Relaxed surfaces of ScCu5Ga7 (Imm2)

Miller indices refer to the conventional cell with roughly a = 5.2 Å, b = 8.8 Å, c = 8.5 Å. A slab's termination, or an adsorbate's site, needn't be the most stable one. Unless it was free, the lattice is the bulk crystal's, which may come from another functional.

A (001) slab with O added as an adsorbate (20 Cu, 28 Ga, 1 O and 4 Sc atoms), relaxed in r2SCAN with the first 26 atoms held:
53
Lattice="5.1268 8.6663 0 -5.1268 8.6663 0 0 0 22.0396" pbc="T T F"
Ga 0 0 6.31
Ga 0 8.666 6.31
Ga 0 4.333 6.687
Ga 0 12.999 6.687
Ga -2.563 4.333 6.755
Ga 2.563 4.333 6.755
Cu -1.248 2.154 6.982
Cu 1.248 2.154 6.982
Cu -1.248 6.512 6.982
Cu 1.248 6.512 6.982
Cu -1.248 10.821 6.982
Cu 1.248 10.821 6.982
Cu -1.248 15.178 6.982
Cu 1.248 15.178 6.982
Cu -2.563 8.666 7.085
Cu 2.563 8.666 7.085
Ga -2.563 7.047 9.006
Ga 2.563 7.047 9.006
Ga -2.563 10.285 9.006
Ga 2.563 10.285 9.006
Sc 0 0 9.094
Ga 0 2.936 9.142
Ga 0 5.731 9.142
Sc 0 8.666 9.094
Ga 0 11.602 9.142
Ga 0 14.397 9.142
Ga -2.488 4.336 10.405
Ga 2.543 4.33 10.446
Ga -2.52 8.674 11.022
Ga 2.56 8.652 11.026
Cu 1.301 10.839 11.148
Cu -3.799 6.487 11.177
Cu 1.256 6.548 11.162
Cu 3.828 6.482 11.182
Cu -3.846 10.801 11.21
Cu -1.282 10.845 11.156
Cu 0.015 4.317 11.32
Cu -1.23 6.567 11.283
Cu 3.853 10.757 11.251
Cu 0.027 12.998 11.447
Ga -5.044 8.675 12.14
Ga 0.012 8.706 12.177
Sc 2.414 12.972 13.218
Sc -2.438 13.11 13.264
Ga -0.046 2.733 13.405
Ga -0.019 11.179 13.391
Ga 0.042 14.836 13.399
Ga -0.207 5.663 13.457
Ga -2.632 7.37 13.535
Ga 2.482 10.037 13.542
Ga -2.588 10.067 13.526
Ga 2.824 7.425 13.57
O 1.613 5.915 14.083

A (001) slab with O added as an adsorbate (20 Cu, 28 Ga, 1 O and 4 Sc atoms), relaxed in r2SCAN with the first 26 atoms held:
53
Lattice="5.1268 8.6663 0 -5.1268 8.6663 0 0 0 22.0396" pbc="T T F"
Ga 0 0 6.31
Ga 0 8.666 6.31
Ga 0 4.333 6.687
Ga 0 12.999 6.687
Ga -2.563 4.333 6.755
Ga 2.563 4.333 6.755
Cu -1.248 2.154 6.982
Cu 1.248 2.154 6.982
Cu -1.248 6.512 6.982
Cu 1.248 6.512 6.982
Cu -1.248 10.821 6.982
Cu 1.248 10.821 6.982
Cu -1.248 15.178 6.982
Cu 1.248 15.178 6.982
Cu -2.563 8.666 7.085
Cu 2.563 8.666 7.085
Ga -2.563 7.047 9.006
Ga 2.563 7.047 9.006
Ga -2.563 10.285 9.006
Ga 2.563 10.285 9.006
Sc 0 0 9.094
Ga 0 2.936 9.142
Ga 0 5.731 9.142
Sc 0 8.666 9.094
Ga 0 11.602 9.142
Ga 0 14.397 9.142
Ga 2.563 4.361 10.447
Ga 2.563 12.964 10.38
Ga 2.563 8.665 10.978
Cu -3.827 6.538 11.061
Cu -1.3 6.538 11.061
Ga -2.563 8.697 11.057
Cu 1.282 2.183 11.179
Cu -1.282 10.849 11.179
Cu 1.277 10.788 11.219
Cu 3.85 10.788 11.219
Cu 1.28 6.524 11.28
Cu 3.847 6.524 11.28
Cu -0.036 4.346 11.459
Cu 0.036 13.012 11.459
Ga 0.001 0.009 12.204
Ga -0.001 8.675 12.204
Sc -2.563 4.336 13.192
Sc 2.563 4.483 13.334
Ga -0.25 6.133 13.286
Ga 0.25 14.799 13.286
Ga 0 2.599 13.412
Ga 0 11.265 13.412
Ga 2.563 7.559 13.531
Ga -2.563 7.408 13.552
Ga -2.563 10.076 13.558
Ga 2.563 10.126 13.597
O 2.563 5.964 14.477

A (001) slab with OH added as an adsorbate (20 Cu, 28 Ga, 1 H, 1 O and 4 Sc atoms), relaxed in r2SCAN with the first 26 atoms held:
54
Lattice="5.1268 8.6663 0 -5.1268 8.6663 0 0 0 22.0396" pbc="T T F"
Ga 0 0 6.31
Ga 0 8.666 6.31
Ga 0 4.333 6.687
Ga 0 12.999 6.687
Ga -2.563 4.333 6.755
Ga 2.563 4.333 6.755
Cu -1.248 2.154 6.982
Cu 1.248 2.154 6.982
Cu -1.248 6.512 6.982
Cu 1.248 6.512 6.982
Cu -1.248 10.821 6.982
Cu 1.248 10.821 6.982
Cu -1.248 15.178 6.982
Cu 1.248 15.178 6.982
Cu -2.563 8.666 7.085
Cu 2.563 8.666 7.085
Ga -2.563 7.047 9.006
Ga 2.563 7.047 9.006
Ga -2.563 10.285 9.006
Ga 2.563 10.285 9.006
Sc 0 0 9.094
Ga 0 2.936 9.142
Ga 0 5.731 9.142
Sc 0 8.666 9.094
Ga 0 11.602 9.142
Ga 0 14.397 9.142
Ga 2.562 12.999 10.383
Ga 2.564 4.333 10.669
Ga -2.564 8.661 11.03
Ga 2.563 8.671 11.03
Cu -3.838 6.497 11.153
Cu -1.289 6.499 11.154
Cu 1.275 6.523 11.164
Cu 3.853 6.524 11.164
Cu -3.853 10.808 11.164
Cu -1.274 10.808 11.164
Cu 1.288 10.834 11.153
Cu 3.838 10.834 11.154
Cu 0.018 4.333 11.509
Cu -0.02 12.999 11.516
Ga 0.001 0.001 12.185
Ga 0 8.665 12.185
Sc 2.562 12.999 13.169
Ga -0.03 2.522 13.376
Ga -0.03 6.143 13.377
Ga 0.031 11.184 13.376
Ga 0.03 14.813 13.377
Ga -2.563 7.294 13.513
Ga 2.563 7.38 13.52
Ga -2.563 9.95 13.52
Ga 2.564 10.037 13.513
Sc 2.561 4.331 13.656
O -2.561 12.993 15.491
H -2.547 12.977 16.444

A (001) slab with OH added as an adsorbate (20 Cu, 28 Ga, 1 H, 1 O and 4 Sc atoms), relaxed in r2SCAN with the first 26 atoms held:
54
Lattice="5.1268 8.6663 0 -5.1268 8.6663 0 0 0 22.0396" pbc="T T F"
Ga 0 0 6.31
Ga 0 8.666 6.31
Ga 0 4.333 6.687
Ga 0 12.999 6.687
Ga -2.563 4.333 6.755
Ga 2.563 4.333 6.755
Cu -1.248 2.154 6.982
Cu 1.248 2.154 6.982
Cu -1.248 6.512 6.982
Cu 1.248 6.512 6.982
Cu -1.248 10.821 6.982
Cu 1.248 10.821 6.982
Cu -1.248 15.178 6.982
Cu 1.248 15.178 6.982
Cu -2.563 8.666 7.085
Cu 2.563 8.666 7.085
Ga -2.563 7.047 9.006
Ga 2.563 7.047 9.006
Ga -2.563 10.285 9.006
Ga 2.563 10.285 9.006
Sc 0 0 9.094
Ga 0 2.936 9.142
Ga 0 5.731 9.142
Sc 0 8.666 9.094
Ga 0 11.602 9.142
Ga 0 14.397 9.142
Ga 2.499 4.317 10.378
Ga -2.496 4.327 10.458
Ga -2.557 8.663 11.045
Ga 2.624 8.676 10.978
Cu -3.799 6.481 11.138
Cu 1.296 6.559 11.124
Cu 1.3 10.841 11.109
Cu -1.273 15.141 11.148
Cu 1.202 2.069 11.192
Cu -1.34 10.879 11.172
Cu -0.026 4.346 11.294
Cu -1.253 6.545 11.378
Cu 0.034 12.998 11.446
Cu 3.836 10.804 11.579
Ga 0.009 8.691 12.089
Ga -5.098 8.623 12.198
Sc -2.32 13.041 13.198
Sc 2.403 12.915 13.298
Ga 0.284 3.107 13.41
Ga 0.263 5.971 13.353
Ga 2.153 9.791 13.435
Ga -0.056 11.172 13.395
Ga 0.045 14.849 13.392
Ga -2.607 7.346 13.548
Ga 2.672 7.267 13.496
Ga -2.551 10.038 13.531
O -1.314 3.506 14.627
H -1.006 4.004 15.394

A (001) slab (10 Cu, 14 Ga and 2 Sc atoms), relaxed in RPBE with the first 12 atoms held:
26
Lattice="5.2467 0 0 0 8.9178 0 0 0 22.2066" pbc="T T F"
Ga 2.623 1.65 10.316
Ga 2.623 7.267 10.316
Sc 0 0 10.413
Ga 0 3.017 10.457
Ga 0 5.901 10.457
Ga 2.623 4.459 11.75
Ga 2.623 0 12.404
Cu 1.323 2.21 12.529
Cu 3.923 2.21 12.529
Cu 1.323 6.707 12.529
Cu 3.923 6.707 12.529
Cu 0 4.459 12.641
Ga 0 0 7.557
Ga 0 4.459 7.795
Cu 2.623 0 8.334
Cu 1.261 2.215 8.256
Cu 3.986 2.215 8.256
Cu 1.261 6.703 8.256
Cu 3.986 6.703 8.256
Ga 2.623 4.459 8.728
Ga 0 0 13.67
Sc 2.623 4.459 14.537
Ga 0 2.812 14.788
Ga 0 6.106 14.788
Ga 2.623 1.426 14.955
Ga 2.623 7.491 14.955

A (001) slab (10 Cu, 14 Ga and 2 Sc atoms), relaxed in RPBE with the first 13 atoms held:
26
Lattice="5.2467 0 0 0 8.9178 0 0 0 22.2066" pbc="T T F"
Ga 0 0 6.307
Ga 0 4.459 6.545
Cu 1.261 2.215 7.006
Cu 3.986 2.215 7.006
Cu 1.261 6.703 7.006
Cu 3.986 6.703 7.006
Cu 2.623 0 7.084
Ga 2.623 4.459 7.478
Ga 2.623 1.65 9.066
Ga 2.623 7.267 9.066
Sc 0 0 9.163
Ga 0 3.017 9.207
Ga 0 5.901 9.207
Ga 2.623 4.459 10.278
Ga 2.623 0 11.188
Cu 1.315 2.221 11.289
Cu 3.932 2.221 11.289
Cu 1.315 6.697 11.289
Cu 3.932 6.697 11.289
Cu 0 4.459 11.497
Ga 0 0 12.406
Sc 2.623 4.459 13.143
Ga 0 2.756 13.56
Ga 0 6.162 13.56
Ga 2.623 1.426 13.722
Ga 2.623 7.492 13.722

A (001) slab (10 Cu, 14 Ga and 2 Sc atoms), relaxed in RPBE with the first 13 atoms held:
26
Lattice="5.2467 0 0 0 8.9178 0 0 0 22.2066" pbc="T T F"
Ga 2.623 1.426 6.001
Ga 2.623 7.491 6.001
Ga 0 2.812 6.168
Ga 0 6.106 6.168
Sc 2.623 4.459 6.419
Ga 0 0 7.287
Cu 0 4.459 8.316
Cu 1.323 2.21 8.427
Cu 3.923 2.21 8.427
Cu 1.323 6.707 8.427
Cu 3.923 6.707 8.427
Ga 2.623 0 8.553
Ga 2.623 4.459 9.207
Sc 0 0 10.334
Ga 0 3.075 10.551
Ga 0 5.843 10.551
Ga 2.623 1.751 10.67
Ga 2.623 7.167 10.67
Ga 2.623 4.459 12.379
Cu 2.623 0 12.552
Cu 1.26 2.216 12.741
Cu 3.987 2.216 12.741
Cu 1.26 6.702 12.741
Cu 3.987 6.702 12.741
Ga 0 4.459 13.239
Ga 0 0 13.291

A (001) slab with CO added as an adsorbate (1 C, 10 Cu, 14 Ga, 1 O and 2 Sc atoms), relaxed in RPBE with the first 13 atoms held:
28
Lattice="5.2467 0 0 0 8.9178 0 0 0 22.2066" pbc="T T F"
Ga 0 0 6.307
Ga 0 4.459 6.545
Cu 1.261 2.215 7.006
Cu 3.986 2.215 7.006
Cu 1.261 6.703 7.006
Cu 3.986 6.703 7.006
Cu 2.623 0 7.084
Ga 2.623 4.459 7.478
Ga 2.623 1.65 9.066
Ga 2.623 7.267 9.066
Sc 0 0 9.163
Ga 0 3.017 9.207
Ga 0 5.901 9.207
Ga 2.623 4.458 10.274
Ga 2.623 -0.001 11.187
Cu 1.319 2.223 11.275
Cu 3.928 2.223 11.275
Cu 1.319 6.693 11.275
Cu 3.928 6.693 11.275
Cu 0 4.458 11.494
Ga 0 8.916 12.427
Sc 2.623 4.458 13.215
Ga 0 2.694 13.536
Ga 0 6.221 13.537
Ga 2.623 1.423 13.697
Ga 2.623 7.492 13.697
C 2.623 4.459 15.499
O 2.623 4.458 16.652

A (001) slab with CO added as an adsorbate (1 C, 10 Cu, 14 Ga, 1 O and 2 Sc atoms), relaxed in RPBE with the first 13 atoms held:
28
Lattice="5.2467 0 0 0 8.9178 0 0 0 22.2066" pbc="T T F"
Ga 2.623 1.426 6.001
Ga 2.623 7.491 6.001
Ga 0 2.812 6.168
Ga 0 6.106 6.168
Sc 2.623 4.459 6.419
Ga 0 0 7.287
Cu 0 4.459 8.316
Cu 1.323 2.21 8.427
Cu 3.923 2.21 8.427
Cu 1.323 6.707 8.427
Cu 3.923 6.707 8.427
Ga 2.623 0 8.553
Ga 2.623 4.459 9.207
Sc 0 8.875 10.396
Ga 0 3.068 10.517
Ga 2.623 1.757 10.628
Ga 0 5.847 10.569
Ga 2.623 7.152 10.685
Ga 2.623 4.418 11.986
Cu 2.623 0.069 12.478
Cu 1.268 2.262 12.721
Cu 3.979 2.262 12.721
Cu 1.284 6.741 12.887
Cu 3.963 6.741 12.887
Ga 0 4.463 13.151
Ga 0 0.126 13.328
C 2.623 6.74 14.416
O 2.623 6.725 15.585

A (001) slab with CO2H added as an adsorbate (1 C, 10 Cu, 14 Ga, 1 H, 2 O and 2 Sc atoms), relaxed in RPBE with the first 13 atoms held:
30
Lattice="5.2467 0 0 0 8.9178 0 0 0 22.2066" pbc="T T F"
Ga 0 0 6.307
Ga 0 4.459 6.545
Cu 1.261 2.215 7.006
Cu 3.986 2.215 7.006
Cu 1.261 6.703 7.006
Cu 3.986 6.703 7.006
Cu 2.623 0 7.084
Ga 2.623 4.459 7.478
Ga 2.623 1.65 9.066
Ga 2.623 7.267 9.066
Sc 0 0 9.163
Ga 0 3.017 9.207
Ga 0 5.901 9.207
Ga 2.651 4.488 10.273
Ga 2.656 0.017 11.158
Cu 1.372 2.266 11.202
Cu 1.293 6.729 11.2
Cu 3.961 2.246 11.271
Cu 3.886 6.649 11.431
Cu 0.025 4.455 11.631
Ga 0.038 0.037 12.319
Sc 2.643 4.357 13.216
Ga 0.13 2.554 13.508
Ga 0.166 6.298 13.467
Ga 2.509 7.689 13.605
Ga 2.74 1.449 13.681
O 3.464 4.903 15.151
C 4.41 5.737 15.206
H 0.25 6.756 16.371
O 4.74 6.144 16.451
